Relaxed structures: CdSe/MgSe on Zn0.125Cd0.875Se(001)

Each layer is strained to the substrate's lattice, and an alloy is one quasirandom cell.

A superlattice of the two layers (Cd6Mg6Se12), relaxed in r2SCAN:
24
Lattice="4.2829 0 0 0 4.2829 0 0 0 35.7805" pbc="T T T"
Cd 0 0 0.781
Se 2.141 0 2.335
Cd 2.141 2.141 3.886
Se 0 2.141 5.439
Cd 0 0 6.992
Se 2.141 0 8.545
Cd 2.141 2.141 10.099
Se 0 2.141 11.653
Cd 0 0 13.208
Se 2.142 0 14.762
Cd 2.142 2.141 16.318
Se 0 2.142 17.881
Mg 0 0 19.298
Se 2.142 0 20.728
Mg 2.141 2.142 22.16
Se 0 2.141 23.59
Mg 0 0 25.02
Se 2.142 0 26.449
Mg 2.141 2.142 27.878
Se 0 2.141 29.306
Mg 0 0 30.734
Se 2.141 0 32.161
Mg 2.141 2.142 33.587
Se 0 2.141 34.999
